Relaxed point defects in CuIn2AsS2 (I-4m2)

Each is one defect in a periodic cell, named by the atoms that it adds and removes. Nearby atoms may have rearranged, and its site needn't be the most stable one. Unless it was free, the lattice is the bulk crystal's, which may come from another functional.

Cu in place of one In atom (As9Cu10In17S18, charge -2), loosely relaxed in r2SCAN:
54
Lattice="-6.1494 -6.1494 -8.4081 -6.1494 6.1494 -8.4081 6.1494 -6.1494 -8.4081" pbc="T T T"
As -6.149 -4.466 -20.876
In -6.149 -2.21 -19.57
In -2.056 -10.229 -19.455
In -2.054 -2.078 -19.458
In -2.131 -6.153 -19.372
Cu -6.149 -6.149 -19.116
S -4.176 -6.145 -17.973
S -8.187 -2.064 -18.009
S -4.113 -2.064 -18.007
Cu -4.106 -8.179 -16.853
Cu -4.11 -4.116 -16.854
Cu -0.004 -8.189 -16.811
Cu -0.003 -4.103 -16.807
S -2.052 -8.218 -15.664
S -6.152 -4.083 -15.68
S -2.052 -4.076 -15.66
S -10.224 -0.002 -15.707
S -6.151 -0.003 -15.706
S -2.077 -0.001 -15.707
In -1.944 -10.277 -14.162
In -2.025 -6.148 -14.224
In -6.153 -2.038 -14.207
In -1.949 -2.022 -14.156
In 1.939 -2.023 -14.159
As -4.102 -6.152 -12.63
As -0.003 -6.148 -12.591
As -8.217 -2.023 -12.628
As -4.09 -2.023 -12.627
As -8.21 2.017 -12.629
As -4.085 2.018 -12.632
As -0.004 -1.682 -12.46
In -0.004 -3.941 -11.157
In -4.095 4.073 -11.053
In -4.098 -4.081 -11.05
In -4.018 -0.002 -10.966
S -6.151 -4.09 -9.569
S -2.042 -4.082 -9.598
S 2.035 -4.079 -9.597
S -6.149 0.006 -9.563
S -1.974 0.002 -9.565
S -6.149 4.098 -9.573
Cu -2.034 -6.15 -8.488
Cu 2.03 -6.149 -8.488
Cu -2.057 2.034 -8.452
Cu 6.148 -6.149 -8.408
Cu -2.066 -2.032 -8.445
S -4.103 -2.072 -7.253
S -0.006 -2.067 -7.271
S -4.101 2.069 -7.253
In -4.201 -4.13 -5.75
In 0.001 -4.115 -5.801
In -4.127 -0.001 -5.814
In -0.001 -0.001 -5.83
As -2.05 -0.003 -4.22

In in place of one S atom (As9Cu9In19S17, charge +1), loosely relaxed in r2SCAN:
54
Lattice="-6.1494 -6.1494 -8.4081 -6.1494 6.1494 -8.4081 6.1494 -6.1494 -8.4081" pbc="T T T"
As -6.151 -4.123 -21.032
In -2.006 -10.27 -19.503
In -6.149 -2.062 -19.482
In -2.026 -6.2 -19.402
In -2.019 -2.047 -19.425
S -4.125 -6.192 -17.916
S -8.176 -2.029 -17.94
S -4.12 -2.025 -17.942
Cu -3.715 -4.098 -17.151
Cu 0.001 -4.121 -16.799
In -6.153 -4.138 -15.935
S -2.036 -8.23 -15.672
S -10.259 -0.014 -15.675
S -2.037 -0.015 -15.675
S -6.148 0.179 -15.735
S -2.01 -4.115 -15.623
In -6.159 -1.857 -14.354
In -2.053 -6.21 -14.176
In -10.236 -2.026 -14.168
In -2.065 -2.026 -14.168
As -4.143 -6.208 -12.65
As -4.157 -2.048 -12.65
As 0.009 -6.139 -12.601
As 0 -2.085 -12.593
As -8.149 -2.037 -12.642
As -4.074 2.016 -12.551
As -8.229 2.021 -12.55
In -4.141 -4.128 -11.096
In 0.001 -0.023 -11.051
In 0.002 -4.116 -10.977
In -4.128 -0.059 -11.004
In -4.126 4.094 -11.013
S -6.147 -4.125 -9.573
S -2.105 -4.119 -9.603
S 2.109 -4.114 -9.601
S -6.148 -0.029 -9.505
S -2.029 -0.048 -9.514
S -6.148 4.085 -9.517
Cu -2.432 2.04 -8.748
Cu -2.069 -6.122 -8.393
Cu 2.072 -6.118 -8.395
Cu -6.148 -2.103 -8.422
Cu -2.069 -2.123 -8.384
Cu 2.071 -2.121 -8.376
S -0.001 -2.299 -7.321
S -4.111 -2.08 -7.266
S -4.137 2.036 -7.215
In 0.015 -0.265 -5.945
In -4.085 -4.123 -5.802
In 4.08 -4.124 -5.802
In -4.079 -0.06 -5.771
In -0.003 -4.141 -5.677
As -1.988 -0.049 -4.246
Cu 0.002 -0.002 -0.014

In in place of one S atom (As9Cu9In19S17, charge +3), relaxed in r2SCAN:
54
Lattice="-6.1494 -6.1494 -8.4081 -6.1494 6.1494 -8.4081 6.1494 -6.1494 -8.4081" pbc="T T T"
As -6.149 -4.093 -21.109
In -6.151 -2.056 -19.539
In -2.034 -6.162 -19.428
In -2.039 -2.086 -19.406
S -4.178 -6.196 -17.99
S -8.137 -2.02 -17.95
S -4.162 -2.024 -17.95
Cu -3.737 -4.098 -17.205
Cu 0.005 -8.196 -16.798
Cu -0.001 -0.024 -16.812
In -6.152 -4.536 -16.252
S -2.06 -8.207 -15.713
S -2.022 -4.14 -15.709
S -10.237 -0.005 -15.716
S -6.15 0.039 -15.667
S -2.064 -0.015 -15.716
In -2.037 -2.053 -14.285
In -2.035 -6.198 -14.238
In -6.147 -1.569 -13.816
As 0.003 -2.142 -12.695
As 0 -6.128 -12.648
As -8.287 -2.114 -12.564
As -4.011 -2.144 -12.571
As -8.235 2.034 -12.598
As -4.064 2.013 -12.599
As -4.021 -6.17 -12.548
In 0.006 -0.043 -11.232
In 0.003 -4.121 -11.012
In -4.114 -0.04 -11.03
In -4.111 4.041 -10.998
In -4.119 -4.157 -10.914
In 4.123 -4.133 -10.919
S -6.146 -0.032 -9.55
S -1.968 -0.043 -9.589
S -6.148 -4.103 -9.473
S -2.023 -4.093 -9.527
S 2.026 -4.096 -9.527
S -6.15 4.095 -9.534
Cu -2.415 2.053 -8.805
Cu -6.149 2.02 -8.453
Cu -2.036 -6.121 -8.38
Cu 2.034 -6.127 -8.383
Cu -2.027 -2.06 -8.376
Cu 2.043 -2.068 -8.372
S -4.078 -2.052 -7.31
S -4.125 2.019 -7.301
S 0.005 -2.111 -7.245
In -4.087 -4.102 -5.855
In 4.087 -4.111 -5.855
In -4.107 4.106 -5.877
In -4.117 -0.043 -5.835
In 0 -4.095 -5.728
In -0.004 -0.338 -5.498
As -2.134 0.001 -4.141

In in place of one S atom (As9Cu9In19S17, charge -1), loosely relaxed in r2SCAN:
54
Lattice="-6.1494 -6.1494 -8.4081 -6.1494 6.1494 -8.4081 6.1494 -6.1494 -8.4081" pbc="T T T"
Cu -6.149 -6.142 -25.21
In -4.152 -8.129 -22.421
As -6.149 -4.091 -20.985
In -2.014 -10.254 -19.492
In -6.149 -5.915 -19.12
In -6.152 -2.266 -19.119
S -3.873 -6.159 -17.92
S -8.429 -2.029 -17.921
S -3.873 -2.025 -17.916
Cu -3.406 -4.09 -17.073
Cu -4.031 -8.217 -16.786
Cu -0.001 -8.208 -16.791
Cu -0.002 -4.105 -16.792
In -6.15 -4.108 -16.607
S -6.151 0.094 -15.788
S -2.013 -8.181 -15.6
S -10.29 -0.014 -15.602
S -2.009 -0.008 -15.601
S -1.875 -4.097 -15.432
In -6.142 -6.065 -14.566
In -6.159 -2.138 -14.574
In -2.047 -10.245 -14.167
In -2.001 -6.216 -14.012
In 1.999 -6.219 -14.013
In -2.001 -1.976 -14.015
As -4.22 -6.133 -12.701
As -8.08 -2.071 -12.707
As -4.225 -2.069 -12.712
As -8.16 2.04 -12.631
As -4.137 2.046 -12.631
As -0.001 -6.294 -12.329
As -0.002 -1.885 -12.331
In -4.139 -4.098 -11.083
In -8.084 -0.06 -11.1
In -4.209 -0.056 -11.104
In -8.091 4.14 -11.107
In -4.214 4.145 -11.105
In 0 -4.089 -10.949
S -2.137 -4.095 -9.561
S 2.135 -4.089 -9.559
S -6.152 -4.095 -9.545
S -6.145 0 -9.523
S -2.277 -0.016 -9.508
S -6.153 4.098 -9.527
Cu -2.746 2.05 -8.664
Cu -2.121 -6.124 -8.384
Cu 2.12 -6.117 -8.382
Cu -2.122 -2.076 -8.379
S -0.002 -2.144 -7.374
S -4.139 -2.036 -7.191
S -4.278 2.051 -7.025
In 0.001 -4.103 -5.87
In -4.101 -4.101 -5.759
As -1.928 0.012 -4.298

In in place of one As atom (As8Cu9In19S18, charge -2), relaxed in r2SCAN:
54
Lattice="-6.1494 -6.1494 -8.4081 -6.1494 6.1494 -8.4081 6.1494 -6.1494 -8.4081" pbc="T T T"
In -6.164 -4.113 -21.209
In -2.064 -6.127 -19.398
In -2.066 -2.093 -19.398
In -6.142 -5.971 -19.336
In -6.147 -2.256 -19.333
S -4.065 -6.138 -17.879
S -4.07 -2.053 -17.883
S -8.227 -2.05 -17.883
Cu -4.075 -4.097 -16.753
Cu 0 -4.097 -16.781
S -2.11 -8.149 -15.789
S -10.186 -0.063 -15.794
S -2.112 -0.066 -15.792
S -6.148 -4.102 -15.621
S -2.027 -4.105 -15.604
S -6.148 0.021 -15.649
In -1.999 -6.209 -14.198
In -10.294 -2 -14.198
In -6.146 -2.029 -14.172
In -1.995 -2.005 -14.198
As 0.002 -6.3 -12.552
As -4.077 -6.183 -12.598
As -8.217 -2.029 -12.598
As -4.074 -2.027 -12.598
As 0.004 -1.925 -12.551
As -8.236 2.04 -12.607
As -4.103 2.047 -12.604
In 0.004 -4.114 -11.209
In -4.085 -4.106 -11.037
In 4.092 -4.109 -11.038
In -4.08 0.025 -10.99
In -4.082 4.064 -10.987
S -6.147 -4.092 -9.56
S -2.007 -4.092 -9.615
S 2.013 -4.094 -9.615
S -6.147 0.026 -9.54
S -2.074 0.018 -9.478
S -6.15 4.085 -9.539
Cu -1.97 -6.109 -8.473
Cu 1.971 -6.112 -8.475
Cu -1.97 -2.074 -8.473
Cu 1.974 -2.079 -8.47
Cu -6.154 -2.033 -8.419
Cu -2.074 2.056 -8.345
S -4.035 -1.988 -7.39
S 0.001 -2.075 -7.24
S -4.119 2.049 -7.197
In -4.085 -4.096 -5.962
In 4.045 -4.111 -5.947
In -4.148 -0.053 -5.791
In 0 -0.027 -5.764
In -0.019 -4.103 -5.715
As -2.071 -0.037 -4.189
Cu 0 -0.003 -0.008

In in place of one As atom (As8Cu9In19S18, charge -1, atomic moments summing to 0.7 μB), loosely relaxed in r2SCAN:
54
Lattice="-6.1494 -6.1494 -8.4081 -6.1494 6.1494 -8.4081 6.1494 -6.1494 -8.4081" pbc="T T T"
In -6.157 -4.111 -21.116
In -2.076 -6.141 -19.406
In -10.221 -2.069 -19.402
In -2.083 -2.071 -19.405
In -6.138 -6.059 -19.292
In -6.155 -2.163 -19.29
S -4.057 -6.14 -17.858
S -8.239 -2.051 -17.859
S -4.067 -2.052 -17.862
Cu -0.001 -4.098 -16.782
Cu -4.07 -4.097 -16.734
S -2.092 -8.138 -15.791
S -10.206 -0.071 -15.797
S -2.09 -0.063 -15.789
S -6.149 -4.103 -15.625
S -2.02 -4.102 -15.608
S -6.148 0.021 -15.644
In -2.005 -6.187 -14.186
In -6.146 -2.035 -14.179
In -2.001 -2.018 -14.187
As 0.001 -6.261 -12.555
As -4.084 -6.176 -12.603
As -8.212 -2.034 -12.606
As -4.081 -2.034 -12.605
As 0.005 -1.958 -12.555
As -8.271 2.044 -12.623
As -4.051 2.045 -12.62
In 0.003 -4.111 -11.176
In -4.087 -4.105 -11.04
In 4.092 -4.105 -11.041
In -4.069 0.008 -10.996
S -6.148 -4.094 -9.568
S -2.019 -4.093 -9.605
S 2.024 -4.095 -9.604
S -6.148 0.04 -9.568
S -6.153 4.068 -9.571
S -2.081 0.012 -9.459
Cu -1.974 -6.107 -8.47
Cu 1.979 -6.111 -8.469
Cu -1.98 -2.078 -8.467
Cu 1.977 -2.084 -8.464
Cu -6.154 -2.021 -8.445
Cu -2.079 2.052 -8.327
S -4.058 -1.992 -7.385
S -0.001 -2.077 -7.234
S -4.128 2.045 -7.203
In -4.09 -4.109 -6.041
In 4.065 -4.099 -6.031
In -4.144 -0.04 -5.78
In 0.001 -0.023 -5.77
In -4.141 4.13 -5.782
In -0.011 -4.104 -5.732
As -2.064 -0.027 -4.196
Cu -0.001 -0.022 -0.039

In in place of one Cu atom (As9Cu8In19S18, charge +2), loosely relaxed in r2SCAN:
54
Lattice="-6.1494 -6.1494 -8.4081 -6.1494 6.1494 -8.4081 6.1494 -6.1494 -8.4081" pbc="T T T"
As -6.145 -4.107 -20.98
In -10.153 -2.081 -19.512
In -2.138 -2.081 -19.515
In -2.066 -6.157 -19.389
In -6.145 -2.041 -19.405
S -4.095 -6.146 -17.929
S -8.204 -2.064 -17.946
S -4.086 -2.06 -17.947
Cu -4.108 -4.104 -16.816
Cu -0.009 -8.134 -16.747
Cu -0.014 -4.179 -16.747
S -2.063 -8.197 -15.67
S -6.15 -4.099 -15.695
S -2.062 -4.105 -15.671
S -6.144 -0.001 -15.715
S -10.155 -0.008 -15.607
S -2.141 0 -15.604
In -6.147 -2.05 -14.257
In -2.039 -6.151 -14.195
In -2.047 -10.17 -14.137
In -2.05 -2.132 -14.138
As -4.114 -6.153 -12.627
As 0.004 -6.153 -12.596
As -8.171 -2.011 -12.626
As -4.126 -2.009 -12.623
As 0.002 -2.047 -12.574
As -8.173 1.999 -12.624
As -4.124 1.999 -12.622
In -4.008 -4.078 -11.103
In 4.009 -4.083 -11.109
In 0.003 -4.113 -11
In -4.082 -0.007 -10.977
In 0.002 -0.004 -10.975
S -6.152 -3.946 -9.633
S -6.146 3.945 -9.634
S -2.056 -4.083 -9.54
S 2.061 -4.078 -9.542
S -6.151 -0.004 -9.532
S -2.051 0 -9.519
Cu -1.997 -6.148 -8.497
Cu 2.007 -6.143 -8.498
Cu -2.048 -2.044 -8.404
Cu 2.04 -2.04 -8.405
Cu -2.048 2.042 -8.404
S -4.095 -2.053 -7.266
S -0.002 -2.058 -7.285
S -4.095 2.041 -7.271
In 0.001 -4.105 -5.845
In -4.108 -0.005 -5.794
In 0.002 -0.005 -5.84
In -4.098 -4.026 -5.733
In -4.099 4.009 -5.733
As -2.036 -0.007 -4.225
In 0.001 -0.003 -0.069

S in place of one As atom (As24Cu25In50S51, charge +1), relaxed in r2SCAN:
150
Lattice="-10.2489 -10.2489 -8.4081 -10.2489 10.2489 -8.4081 10.2489 -10.2489 -8.4081" pbc="T T T"
In -8.181 -12.308 -22.614
In -8.172 -8.197 -22.631
As -6.137 -12.311 -21.02
S -10.251 -8.198 -21.02
As -6.179 -8.197 -20.995
In -6.139 -10.269 -19.425
In -14.361 -6.124 -19.423
In -10.25 -6.124 -19.41
In -6.14 -6.125 -19.424
S -8.208 -10.232 -17.969
S -4.101 -10.247 -17.954
S -12.291 -6.166 -17.968
S -8.209 -6.166 -17.967
S -4.101 -6.149 -17.953
S -12.299 -2.053 -17.955
S -8.2 -2.053 -17.955
S -4.094 -14.35 -17.948
S -16.406 -2.047 -17.948
S -4.093 -2.047 -17.948
Cu -4.093 -16.399 -16.814
Cu -8.2 -12.291 -16.822
Cu -4.098 -12.297 -16.817
Cu -12.297 -8.198 -16.808
Cu -8.202 -8.196 -16.812
Cu -4.1 -8.199 -16.816
Cu -12.299 -4.107 -16.822
Cu -8.2 -4.107 -16.821
Cu -4.098 -4.1 -16.816
Cu -4.093 0.001 -16.814
S -2.032 -16.405 -15.663
S -6.152 -12.291 -15.685
S -2.049 -12.298 -15.677
S -10.25 -8.198 -15.673
S -6.151 -8.198 -15.679
S -2.051 -8.198 -15.678
S -14.348 -4.104 -15.685
S -10.25 -4.1 -15.68
S -6.151 -4.104 -15.685
S -2.048 -4.098 -15.677
S -18.468 0.01 -15.664
S -14.355 0.003 -15.676
S -10.25 0.002 -15.679
S -6.145 0.003 -15.676
S -2.033 0.01 -15.661
In -2.071 -14.336 -14.205
In 2.069 -14.336 -14.206
In -6.152 -10.246 -14.205
In -2.051 -10.244 -14.203
In 2.047 -10.245 -14.203
In -2.052 -6.151 -14.203
In 2.047 -6.151 -14.203
In -10.252 -6.145 -14.203
In -6.152 -6.149 -14.205
In -14.338 -2.052 -14.214
In -6.164 -2.052 -14.214
In -2.072 -2.06 -14.205
In -10.25 -2.047 -14.211
In -14.367 2.052 -14.208
In -10.251 2.052 -14.208
In -6.135 2.052 -14.207
In -2.082 2.052 -14.221
As -0.001 -14.376 -12.634
As -4.116 -14.331 -12.612
As 4.111 -14.333 -12.611
As -0.002 -10.261 -12.608
As -8.201 -10.246 -12.613
As -4.102 -10.243 -12.612
As 4.098 -10.243 -12.612
As -4.102 -6.151 -12.612
As 4.097 -6.151 -12.612
As -12.301 -6.147 -12.613
As -8.202 -6.148 -12.613
As -0.002 -6.136 -12.608
As -4.116 -2.062 -12.612
As -12.296 -2.047 -12.613
As -8.205 -2.048 -12.612
As -0.002 -2.021 -12.634
As -12.312 2.052 -12.616
As -8.19 2.052 -12.615
As -4.075 2.052 -12.586
In -4.104 -12.282 -11.009
In 0 -12.316 -11.015
In 4.103 -12.283 -11.009
In -8.199 -8.196 -11.022
In -4.101 -8.197 -11.013
In -0.001 -8.199 -11.016
In 4.098 -8.197 -11.013
In -12.299 -4.097 -11.02
In -8.203 -4.098 -11.02
In -4.106 -4.111 -11.01
In -0.002 -4.082 -11.015
In 4.102 -4.111 -11.01
In -12.298 0.004 -11.02
In -8.203 0.003 -11.02
In -4.112 -0.02 -11.016
In -0.001 -0.025 -11.001
In -12.298 4.101 -11.02
In -8.203 4.102 -11.019
S -10.25 -8.197 -9.552
S -2.042 0.016 -9.561
S -6.154 -8.198 -9.545
S -2.051 -8.198 -9.546
S 2.048 -8.198 -9.546
S 6.152 -8.199 -9.544
S -10.25 -4.098 -9.545
S -6.158 -4.1 -9.541
S -2.051 -4.094 -9.547
S 2.048 -4.094 -9.547
S -10.25 0.002 -9.547
S -6.151 0.003 -9.545
S -10.251 4.1 -9.546
S -6.151 4.1 -9.545
S -10.25 8.201 -9.543
Cu -10.247 -10.246 -8.417
Cu -6.158 -10.248 -8.406
Cu -2.052 -10.249 -8.409
Cu 2.05 -10.25 -8.409
Cu -10.258 -6.149 -8.422
Cu -6.157 -6.15 -8.407
Cu -2.052 -6.148 -8.409
Cu 2.05 -6.148 -8.409
Cu -10.25 -2.048 -8.41
Cu -6.152 -2.048 -8.409
Cu -2.05 -2.042 -8.413
Cu -10.25 2.05 -8.409
Cu -6.15 2.05 -8.408
Cu -10.249 6.148 -8.41
Cu -6.153 6.148 -8.409
S -8.216 -6.157 -7.255
S -4.106 -6.148 -7.268
S -0.001 -6.148 -7.27
S 4.104 -6.148 -7.269
S -8.202 -2.048 -7.269
S -4.099 -2.042 -7.276
S 0 -2.046 -7.272
S -8.2 2.051 -7.27
S -4.099 2.051 -7.272
S -8.202 6.151 -7.269
In -4.089 -4.094 -5.804
In -0.002 -4.098 -5.802
In 4.085 -4.093 -5.805
In -4.101 0.003 -5.797
In -0.003 -0.001 -5.794
In -4.102 4.1 -5.797
As -2.047 -4.097 -4.203
As 2.045 -4.096 -4.203
As -2.052 0.002 -4.204
In -2.048 -2.046 -2.61
In 2.047 -2.046 -2.61
In -2.053 2.053 -2.614

One Cu vacancy (As25Cu24In50S50, charge -1), relaxed in r2SCAN:
149
Lattice="-10.2489 -10.2489 -8.4081 -10.2489 10.2489 -8.4081 10.2489 -10.2489 -8.4081" pbc="T T T"
In -8.198 -12.253 -22.653
In -8.198 -8.236 -22.656
As -6.166 -12.303 -21.02
As -10.25 -8.201 -21.049
As -6.167 -8.191 -21.021
In -6.149 -14.345 -19.424
In -6.152 -10.247 -19.437
In -10.249 -6.168 -19.443
In -6.149 -6.149 -19.424
S -4.1 -14.348 -17.953
S -8.203 -10.248 -17.964
S -4.102 -10.248 -17.958
S -12.294 -6.15 -17.958
S -8.204 -6.15 -17.958
S -4.101 -6.148 -17.953
S -16.392 -2.046 -17.952
S -12.297 -2.049 -17.956
S -8.203 -2.049 -17.956
S -4.108 -2.043 -17.949
Cu -4.1 -12.298 -16.817
Cu 0 -12.288 -16.814
Cu -8.201 -8.201 -16.816
Cu -4.1 -8.199 -16.817
Cu -16.399 -4.096 -16.817
Cu -12.298 -4.1 -16.815
Cu -8.201 -4.099 -16.815
Cu -4.099 -4.096 -16.817
Cu -16.37 -0.001 -16.772
Cu -4.14 -0.002 -16.757
S -2.048 -16.391 -15.677
S -6.15 -12.294 -15.67
S -2.05 -12.296 -15.674
S -10.249 -8.203 -15.663
S -6.15 -8.202 -15.67
S -2.05 -8.198 -15.673
S -14.347 -4.099 -15.673
S -10.25 -4.102 -15.668
S -6.151 -4.1 -15.673
S -2.054 -4.101 -15.671
S -18.381 0.003 -15.693
S -14.317 0.002 -15.662
S -10.251 0.001 -15.669
S -6.192 0.001 -15.657
S -2.123 0.002 -15.691
In -2.053 -14.356 -14.208
In 2.051 -14.353 -14.206
In -6.169 -10.248 -14.186
In -2.056 -10.247 -14.203
In 2.055 -10.245 -14.203
In -10.25 -6.153 -14.188
In -14.345 -6.149 -14.201
In -6.153 -6.149 -14.201
In -2.053 -6.139 -14.206
In 2.052 -6.138 -14.206
In -10.25 -2.051 -14.199
In -6.142 -2.052 -14.194
In -14.359 -2.05 -14.196
In -2.054 -2.006 -14.244
In -2.053 2.013 -14.249
In -14.359 2.054 -14.195
In -10.25 2.053 -14.199
In -6.142 2.054 -14.193
As -0.001 -14.352 -12.614
As -4.1 -14.347 -12.61
As 4.099 -14.346 -12.61
As -8.202 -10.249 -12.578
As -4.105 -10.248 -12.609
As -0.001 -10.248 -12.612
As 4.103 -10.247 -12.608
As -12.305 -6.167 -12.603
As -8.194 -6.167 -12.605
As -4.1 -6.149 -12.609
As -0.001 -6.144 -12.614
As 4.099 -6.149 -12.61
As -12.302 -2.051 -12.609
As -8.199 -2.052 -12.608
As -4.086 -2.055 -12.611
As -0.001 -2.045 -12.64
As -12.301 2.056 -12.607
As -8.2 2.055 -12.606
As -4.084 2.058 -12.613
In -4.108 -12.299 -11.013
In -0.002 -12.303 -11.02
In 4.107 -12.298 -11.013
In -12.259 -8.198 -10.965
In -8.239 -8.199 -10.969
In -4.107 -8.197 -11.013
In 0 -8.193 -11.02
In 4.109 -8.196 -11.012
In -12.299 -4.109 -11.021
In -8.198 -4.111 -11.021
In -4.098 -4.097 -11.015
In 0 -4.08 -11.034
In -12.3 0.002 -11.018
In -8.197 0.001 -11.018
In -4.097 0.002 -11.029
In 0 0.002 -11.044
In -12.298 4.114 -11.018
In -8.202 4.113 -11.017
In -4.1 4.099 -11.016
S -10.248 -4.068 -9.554
S -2.046 0.001 -9.556
S -6.142 -8.201 -9.543
S -2.047 -8.198 -9.547
S 2.048 -8.198 -9.548
S 6.141 -8.204 -9.54
S -10.248 -8.132 -9.522
S -6.148 -4.098 -9.545
S -2.045 -4.098 -9.549
S 2.046 -4.098 -9.549
S -10.249 0.003 -9.548
S -6.147 0.002 -9.55
S -10.25 4.084 -9.546
S -6.149 4.101 -9.545
S -10.25 8.144 -9.519
Cu -2.042 -10.249 -8.41
Cu 2.036 -10.249 -8.413
Cu -6.15 -6.152 -8.408
Cu 6.15 -6.152 -8.409
Cu -10.242 -6.116 -8.442
Cu -2.049 -6.149 -8.407
Cu 2.048 -6.149 -8.407
Cu -6.149 -2.049 -8.409
Cu -2.048 -2.048 -8.407
Cu 2.048 -2.048 -8.408
Cu -10.249 2.045 -8.408
Cu -6.149 2.05 -8.409
Cu -2.048 2.048 -8.408
Cu -10.25 6.135 -8.423
S -8.197 -6.141 -7.266
S -4.098 -6.147 -7.265
S 0 -6.145 -7.259
S 4.098 -6.148 -7.265
S -8.199 -2.046 -7.265
S -4.099 -2.045 -7.262
S 0 -2.045 -7.254
S -4.099 2.048 -7.262
S -8.2 2.052 -7.266
S -8.196 6.149 -7.263
In -4.096 -4.097 -5.793
In -0.001 -4.094 -5.779
In 4.094 -4.098 -5.792
In -4.081 0.002 -5.778
In -0.001 0.001 -5.764
As -2.057 -4.079 -4.194
As 2.054 -4.081 -4.195
As -2.049 0.002 -4.17
In -2.011 -2.047 -2.558
In 2.007 -2.049 -2.559
